Relaxed structures: Fd-3m YNi2(110) on Pnma ScAlO3(100)

1 cell of YNi2(110) on 1 of ScAlO3(100), with [1-10] along [001]; the film is strained by +1.2% and −1.9% in the plane and +0.3% along its normal. The learned potential PET-MAD placed the film on the substrate, for up to three pairs of terminations. DFT then relaxed up to 6 Å on each side of the interface, with the rest of the substrate held and the rest of the film rigid, and the same atoms of each slab alone.

The interface (14 Al, 20 Ni, 42 O, 14 Sc and 10 Y atoms), relaxed in r2SCAN+rVV10:
100
Lattice="4.9255 0 0 0 7.1831 0 0 0 44.8" pbc="T T F"
O 3.264 0.16 7.177
O 3.263 3.433 7.176
O 0.538 1.796 7.708
Sc 2.614 5.389 7.776
Al 4.822 0.117 8.128
Al 4.822 3.475 8.127
O 4.576 5.387 8.1
Sc 2.485 1.797 8.179
O 1.48 4.022 9.013
O 1.48 6.753 9.014
O 4.004 0.423 9.696
O 4.003 3.168 9.695
Sc 0.152 5.387 10.263
O 1.853 1.795 10.361
Al 2.45 0.029 10.616
Al 2.449 3.563 10.616
O 3.044 5.386 10.79
Sc 4.826 1.796 11.024
O 0.958 4.037 11.659
O 0.96 6.739 11.66
O 3.404 0.435 12.225
O 3.404 3.157 12.225
Sc 2.359 5.387 12.877
O 0.585 1.796 13.018
Al 0 0 13.242
Al 0 3.592 13.242
O 4.34 5.387 13.467
Sc 2.567 1.796 13.607
O 1.522 4.026 14.261
O 1.522 6.748 14.261
O 3.984 0.435 14.836
O 3.984 3.157 14.836
Sc 0.104 5.387 15.489
O 1.878 1.796 15.629
Al 2.463 0 15.854
Al 2.463 3.592 15.854
O 3.048 5.387 16.079
Sc 4.822 1.796 16.219
O 0.941 4.026 16.872
O 0.941 6.748 16.872
O 3.404 0.435 17.448
O 3.404 3.157 17.448
Sc 2.359 5.387 18.101
O 0.585 1.796 18.241
Al 0 0 18.466
Al 0 3.592 18.466
O 4.34 5.387 18.691
Sc 2.567 1.796 18.831
O 1.522 4.026 19.484
O 1.522 6.748 19.484
O 3.984 0.431 20.066
O 3.977 3.14 20.062
Sc 0.106 5.405 20.686
O 1.874 1.794 20.868
Al 2.466 0.004 21.105
Al 2.471 3.603 21.072
O 3.069 5.393 21.323
Sc 4.807 1.771 21.45
O 0.933 4.028 22.015
O 0.928 6.742 22.1
O 3.405 0.453 22.698
O 3.436 3.175 22.704
Sc 2.396 5.413 23.374
O 0.553 1.802 23.514
Al 0.078 3.647 23.563
Al 0.003 7.141 23.678
O 4.337 5.358 24.007
Sc 2.525 1.94 24.135
O 1.553 3.973 24.555
O 1.597 6.804 24.723
Ni 4.823 1.449 25.594
Y 0.34 5.257 26.152
Y 2.633 0.202 26.734
Ni 1.423 2.867 26.867
Ni 3.778 3.02 26.903
Ni 0.106 1.135 27.952
Ni 2.61 4.825 27.981
Y 0.139 4.003 29.16
Ni 1.342 6.597 29.201
Ni 3.828 6.6 29.23
Y 2.572 2.095 29.274
Ni 0.129 1.205 30.468
Ni 2.59 4.81 30.495
Y 2.592 0.313 31.73
Ni 1.357 2.992 31.729
Ni 3.825 2.998 31.731
Y 0.128 5.68 31.73
Ni 0.129 1.18 32.95
Ni 2.591 4.802 32.987
Y 2.593 2.056 34.198
Y 0.13 3.941 34.215
Ni 1.361 6.579 34.283
Ni 3.819 6.577 34.281
Ni 0.129 1.147 35.403
Ni 2.592 4.901 35.569
Ni 1.364 3.001 36.502
Ni 3.817 3.003 36.505
Y 2.596 0.522 36.985
Y 0.132 5.49 36.955
Ni 0.133 1.218 37.678

The slab of Pnma ScAlO3(100) alone (14 Al, 42 O and 14 Sc atoms), relaxed in r2SCAN+rVV10:
70
Lattice="4.9255 0 0 0 7.1831 0 0 0 30.72" pbc="T T F"
O 3.264 0.16 6.683
O 3.263 3.433 6.682
O 0.538 1.796 7.215
Sc 2.614 5.389 7.282
Al 4.822 0.117 7.634
Al 4.822 3.475 7.633
O 4.576 5.387 7.607
Sc 2.485 1.797 7.685
O 1.48 4.022 8.519
O 1.48 6.753 8.52
O 4.004 0.423 9.202
O 4.003 3.168 9.201
Sc 0.152 5.387 9.769
O 1.853 1.795 9.867
Al 2.45 0.029 10.122
Al 2.449 3.563 10.123
O 3.044 5.386 10.296
Sc 4.826 1.796 10.53
O 0.958 4.037 11.165
O 0.96 6.739 11.166
O 3.404 0.435 11.731
O 3.404 3.157 11.731
Sc 2.359 5.387 12.384
O 0.585 1.796 12.524
Al 0 0 12.749
Al 0 3.592 12.749
O 4.34 5.387 12.974
Sc 2.567 1.796 13.114
O 1.522 4.026 13.767
O 1.522 6.748 13.767
O 3.984 0.435 14.343
O 3.984 3.157 14.343
Sc 0.104 5.387 14.995
O 1.878 1.796 15.136
Al 2.463 0 15.36
Al 2.463 3.592 15.36
O 3.048 5.387 15.585
Sc 4.822 1.796 15.726
O 0.941 4.026 16.378
O 0.941 6.748 16.378
O 3.404 0.435 16.954
O 3.404 3.157 16.954
Sc 2.359 5.387 17.607
O 0.585 1.796 17.747
Al 0 0 17.972
Al 0 3.592 17.972
O 4.34 5.387 18.197
Sc 2.567 1.796 18.337
O 1.522 4.026 18.99
O 1.522 6.748 18.99
O 3.969 0.445 19.559
O 3.969 3.147 19.559
Sc 0.099 5.387 20.188
O 1.881 1.796 20.431
Al 2.477 3.622 20.602
Al 2.477 7.153 20.602
O 3.073 5.387 20.86
Sc 4.778 1.796 20.958
O 0.921 4.012 21.521
O 0.921 6.763 21.521
O 3.444 0.428 22.201
O 3.444 3.163 22.201
Sc 2.438 5.388 23.043
O 0.342 1.796 23.115
Al 0.101 3.709 23.089
Al 0.101 7.066 23.089
Sc 2.31 1.796 23.442
O 4.394 5.387 23.509
O 1.661 3.743 24.03
O 1.66 7.032 24.029

The strained slab of Fd-3m YNi2(110) alone (20 Ni and 10 Y atoms), relaxed in r2SCAN+rVV10:
30
Lattice="4.9255 0 0 0 7.1831 0 0 0 25.6" pbc="T T F"
Ni 0.168 1.269 6.813
Y 2.63 0.542 7.603
Y 0.167 5.555 7.599
Ni 1.403 3.036 8.025
Ni 3.858 3.036 8.025
Ni 2.631 4.921 8.961
Ni 0.169 1.195 9.096
Ni 1.403 6.618 10.24
Ni 3.86 6.618 10.24
Y 2.632 2.097 10.35
Y 0.17 3.976 10.315
Ni 2.632 4.84 11.538
Ni 0.17 1.204 11.558
Y 2.634 0.343 12.808
Ni 1.399 3.021 12.807
Ni 3.867 3.027 12.809
Y 0.171 5.71 12.808
Ni 0.171 1.209 14.028
Ni 2.633 4.831 14.064
Y 2.635 2.085 15.276
Y 0.172 3.97 15.293
Ni 1.403 6.608 15.36
Ni 3.862 6.607 15.359
Ni 0.171 1.177 16.48
Ni 2.634 4.931 16.646
Ni 1.406 3.03 17.579
Ni 3.859 3.032 17.583
Y 0.174 5.519 18.032
Y 2.638 0.551 18.063
Ni 0.175 1.248 18.756

The interface (14 Al, 20 Ni, 42 O, 14 Sc and 10 Y atoms), relaxed in r2SCAN+rVV10:
100
Lattice="4.9255 0 0 0 7.1831 0 0 0 43.2" pbc="T T F"
O 3.264 0.16 6.625
O 3.263 3.433 6.624
O 0.538 1.796 7.156
Sc 2.614 5.389 7.224
O 4.576 5.387 7.548
Al 4.822 0.117 7.576
Sc 2.485 1.797 7.627
Al 4.822 3.475 7.575
O 1.48 4.022 8.461
O 1.48 6.753 8.462
O 4.004 0.423 9.144
O 4.003 3.168 9.143
Sc 0.152 5.387 9.711
O 1.853 1.795 9.809
Al 2.45 0.029 10.064
Al 2.449 3.563 10.064
O 3.044 5.386 10.238
Sc 4.826 1.796 10.472
O 0.958 4.037 11.107
O 0.96 6.739 11.108
O 3.404 0.435 11.672
O 3.404 3.157 11.672
Sc 2.359 5.387 12.325
O 0.585 1.796 12.465
Al 0 0 12.69
Al 0 3.592 12.69
O 4.34 5.387 12.915
Sc 2.567 1.796 13.055
O 1.522 4.026 13.708
O 1.522 6.748 13.708
O 3.984 0.435 14.284
O 3.984 3.157 14.284
Sc 0.104 5.387 14.937
O 1.878 1.796 15.077
Al 2.463 0 15.302
Al 2.463 3.592 15.302
O 3.048 5.387 15.527
Sc 4.822 1.796 15.667
O 0.941 4.026 16.32
O 0.941 6.748 16.32
O 3.404 0.435 16.896
O 3.404 3.157 16.896
Sc 2.359 5.387 17.549
O 0.585 1.796 17.689
Al 0 0 17.914
Al 0 3.592 17.914
O 4.34 5.387 18.139
Sc 2.567 1.796 18.279
O 1.522 4.026 18.932
O 1.522 6.748 18.932
O 3.987 0.425 19.523
O 3.97 3.141 19.501
Sc 0.102 5.404 20.139
O 1.875 1.786 20.305
Al 2.464 0.001 20.548
Al 2.461 3.596 20.53
O 3.061 5.389 20.782
Sc 4.816 1.79 20.887
O 0.905 4.013 21.451
O 0.94 6.744 21.548
O 3.393 3.146 22.138
O 3.391 0.427 22.181
Sc 2.417 5.452 22.837
O 0.535 1.813 22.921
Al 0.024 3.636 22.996
Al 0.016 7.15 23.116
O 4.388 5.377 23.399
Sc 2.49 1.85 23.598
O 1.534 3.957 23.984
O 1.6 6.906 24.205
Ni 0.27 0.78 25.394
Ni 2.854 3.88 25.38
Y 0.324 4.968 25.692
Y 2.759 6.986 26.306
Ni 4.097 2.377 26.567
Ni 1.649 2.345 26.666
Ni 2.895 4.341 27.699
Ni 0.357 0.606 27.782
Y 0.406 3.535 28.806
Y 2.873 1.581 28.991
Ni 1.639 6.074 28.951
Ni 4.085 6.081 28.961
Ni 0.409 0.662 30.227
Ni 2.867 4.263 30.213
Ni 1.63 2.452 31.452
Ni 4.098 2.457 31.454
Y 0.401 5.14 31.453
Y 2.865 6.956 31.453
Ni 0.402 0.631 32.704
Ni 2.864 4.278 32.701
Y 2.866 1.521 33.895
Y 0.403 3.39 33.894
Ni 1.632 6.049 34.036
Ni 4.092 6.045 34.035
Ni 0.4 0.552 35.276
Ni 2.863 4.357 35.277
Ni 1.629 2.451 36.156
Ni 4.091 2.457 36.157
Y 2.871 0.008 36.592
Y 0.407 4.907 36.586

The strained slab of Fd-3m YNi2(110) alone (20 Ni and 10 Y atoms), relaxed in r2SCAN+rVV10:
30
Lattice="4.9255 0 0 0 7.1831 0 0 0 25.6" pbc="T T F"
Ni 0.38 0.723 7.197
Ni 2.843 4.205 7.196
Y 0.38 5.018 7.934
Y 2.843 7.092 7.942
Ni 1.611 2.465 8.381
Ni 4.074 2.465 8.381
Ni 0.38 0.62 9.491
Ni 2.842 4.311 9.49
Y 2.843 1.519 10.725
Y 0.38 3.415 10.723
Ni 1.611 6.058 10.693
Ni 4.074 6.057 10.693
Ni 0.38 0.659 11.971
Ni 2.843 4.272 11.971
Ni 1.61 2.462 13.224
Ni 4.078 2.468 13.226
Y 0.381 5.151 13.225
Y 2.844 6.967 13.225
Ni 0.382 0.641 14.476
Ni 2.844 4.288 14.473
Y 2.846 1.532 15.666
Y 0.383 3.4 15.666
Ni 1.612 6.059 15.808
Ni 4.072 6.056 15.807
Ni 0.38 0.563 17.048
Ni 2.843 4.367 17.049
Ni 1.609 2.461 17.928
Ni 4.071 2.468 17.929
Y 2.851 0.018 18.364
Y 0.387 4.917 18.358

The interface (14 Al, 20 Ni, 42 O, 14 Sc and 10 Y atoms), relaxed in r2SCAN+rVV10:
100
Lattice="4.9255 0 0 0 7.1831 0 0 0 44.8" pbc="T T F"
O 3.264 0.16 7.25
O 3.263 3.433 7.249
O 0.538 1.796 7.781
Sc 2.614 5.389 7.849
Al 4.822 0.117 8.2
Al 4.822 3.475 8.2
O 4.576 5.387 8.173
Sc 2.485 1.797 8.252
O 1.48 4.022 9.086
O 1.48 6.753 9.087
O 4.004 0.423 9.769
O 4.003 3.168 9.767
Sc 0.152 5.387 10.336
O 1.853 1.795 10.434
Al 2.45 0.029 10.689
Al 2.449 3.563 10.689
O 3.044 5.386 10.863
Sc 4.826 1.796 11.097
O 0.958 4.037 11.732
O 0.96 6.739 11.732
O 3.404 0.435 12.297
O 3.404 3.157 12.297
Sc 2.359 5.387 12.95
O 0.585 1.796 13.09
Al 0 0 13.315
Al 0 3.592 13.315
O 4.34 5.387 13.54
Sc 2.567 1.796 13.68
O 1.522 4.026 14.333
O 1.522 6.748 14.333
O 3.984 0.435 14.909
O 3.984 3.157 14.909
Sc 0.104 5.387 15.562
O 1.878 1.796 15.702
Al 2.463 0 15.927
Al 2.463 3.592 15.927
O 3.048 5.387 16.152
Sc 4.822 1.796 16.292
O 0.941 4.026 16.945
O 0.941 6.748 16.945
O 3.404 0.435 17.521
O 3.404 3.157 17.521
Sc 2.359 5.387 18.174
O 0.585 1.796 18.314
Al 0 0 18.539
Al 0 3.592 18.539
O 4.34 5.387 18.764
Sc 2.567 1.796 18.904
O 1.522 4.026 19.557
O 1.522 6.748 19.557
O 3.986 0.43 20.147
O 3.97 3.142 20.129
Sc 0.108 5.408 20.755
O 1.882 1.793 20.939
Al 2.462 3.602 21.147
Al 2.476 0.01 21.192
O 3.07 5.396 21.394
Sc 4.815 1.785 21.523
O 0.9 4.023 22.079
O 0.94 6.733 22.158
O 3.416 0.453 22.827
O 3.398 3.205 22.785
Sc 2.412 5.4 23.431
O 0.532 1.794 23.54
Al 0.033 3.634 23.641
Al 0.076 7.164 23.739
O 4.321 5.419 24.15
Sc 2.457 1.99 24.255
O 1.525 3.942 24.59
O 1.591 6.781 24.757
Y 0.39 4.948 26.292
Ni 4.059 2.371 26.582
Y 2.72 7.044 26.684
Ni 1.619 2.45 26.864
Ni 2.892 4.302 27.837
Ni 0.308 0.695 27.89
Y 0.365 3.489 29.131
Ni 1.596 6.076 29.065
Ni 4.069 6.082 29.083
Y 2.826 1.626 29.198
Ni 0.371 0.686 30.372
Ni 2.826 4.315 30.384
Ni 1.595 2.497 31.639
Ni 4.063 2.502 31.641
Y 0.366 5.185 31.64
Y 2.83 7.001 31.64
Ni 0.366 0.695 32.869
Ni 2.827 4.303 32.868
Y 2.829 1.552 34.146
Y 0.368 3.45 34.147
Ni 1.596 6.094 34.166
Ni 4.057 6.091 34.165
Ni 0.365 0.64 35.338
Ni 2.828 4.361 35.337
Ni 1.596 2.501 36.456
Ni 4.059 2.501 36.459
Y 0.367 5.027 36.989
Y 2.835 7.154 36.987
Ni 0.369 0.789 37.63
Ni 2.832 4.216 37.63

The strained slab of Fd-3m YNi2(110) alone (20 Ni and 10 Y atoms), relaxed in r2SCAN+rVV10:
30
Lattice="4.9255 0 0 0 7.1831 0 0 0 25.6" pbc="T T F"
Y 2.876 0.189 7.252
Y 0.414 5.1 7.257
Ni 1.641 2.642 7.654
Ni 4.104 2.643 7.654
Ni 0.41 0.765 8.547
Ni 2.873 4.52 8.548
Ni 1.641 6.234 9.777
Ni 4.104 6.234 9.777
Y 2.873 1.713 9.932
Y 0.41 3.571 9.933
Ni 0.409 0.808 11.108
Ni 2.872 4.476 11.109
Ni 1.638 2.639 12.377
Ni 4.106 2.645 12.379
Y 0.409 5.327 12.378
Y 2.873 7.144 12.377
Ni 0.409 0.838 13.607
Ni 2.87 4.446 13.605
Y 2.872 1.695 14.884
Y 0.411 3.592 14.884
Ni 1.639 6.236 14.904
Ni 4.1 6.234 14.903
Ni 0.408 0.782 16.075
Ni 2.871 4.504 16.075
Ni 1.639 2.643 17.194
Ni 4.102 2.644 17.197
Y 2.878 0.113 17.725
Y 0.41 5.17 17.726
Ni 0.412 0.932 18.367
Ni 2.875 4.358 18.367
